Relaxed structures: Au3Bi5Sb

Films of Au3Bi5Sb with (10-10) faces were cut to different thicknesses. Each has the bulk's composition, and bare surfaces. Indices refer to the conventional cell of the ordered crystal (P31m). The in-plane lattice was held at the bulk's, and all atoms relaxed.

The (10-10) surface of Au3Bi5Sb (P31m), 5.9 Å film, relaxed in PBEsol:
9
Lattice="6.773 0 0 0 5.9023 0 0 0 17.6467" pbc="T T F"
Bi 2.093 1.813 6.699
Bi 6.667 4.565 7.157
Au 4.234 0.037 7.369
Bi 6.143 1.874 8.823
Sb 3.359 3.484 8.823
Au 1.761 5.832 8.823
Au 4.234 0.037 10.278
Bi 6.667 4.565 10.489
Bi 2.093 1.813 10.948

The (10-10) surface of Au3Bi5Sb (P31m), 11.7 Å film, relaxed in PBEsol:
18
Lattice="6.773 0 0 0 5.9023 0 0 0 23.5126" pbc="T T F"
Bi 2.254 1.821 6.703
Bi 6.719 4.567 7.006
Au 4.287 5.873 7.512
Bi 6.138 1.894 8.562
Sb 3.409 3.566 8.793
Au 1.702 5.85 8.828
Au 4.157 0.013 10.46
Bi 6.666 4.543 10.599
Bi 1.919 1.792 11.066
Bi 5.306 1.792 12.447
Bi 3.279 4.543 12.913
Au 0.771 0.013 13.053
Sb 0.022 3.566 14.72
Au 5.088 5.85 14.685
Bi 2.751 1.894 14.951
Au 0.901 5.873 16.001
Bi 3.333 4.567 16.507
Bi 5.64 1.821 16.81

The (10-10) surface of Au3Bi5Sb (P31m), 17.6 Å film, relaxed in PBEsol:
27
Lattice="6.773 0 0 0 5.9023 0 0 0 29.3786" pbc="T T F"
Bi 2.132 1.735 6.665
Bi 6.705 4.624 7.016
Au 4.288 0.034 7.554
Bi 6.217 1.881 8.597
Sb 3.467 3.527 8.644
Au 1.746 5.782 8.872
Au 4.217 5.845 10.449
Bi 6.753 4.565 10.74
Bi 2.023 1.768 11.129
Bi 5.398 1.817 12.338
Bi 3.307 4.494 12.868
Au 0.81 0.027 13.186
Au 4.974 0.128 14.689
Bi 2.61 1.878 14.689
Sb 6.657 3.756 14.689
Au 0.81 0.027 16.192
Bi 3.307 4.494 16.51
Bi 5.398 1.817 17.041
Bi 2.023 1.768 18.249
Bi 6.753 4.565 18.639
Au 4.217 5.845 18.93
Au 1.746 5.782 20.507
Sb 3.467 3.527 20.735
Bi 6.217 1.881 20.781
Au 4.288 0.034 21.825
Bi 6.705 4.624 22.363
Bi 2.132 1.735 22.714
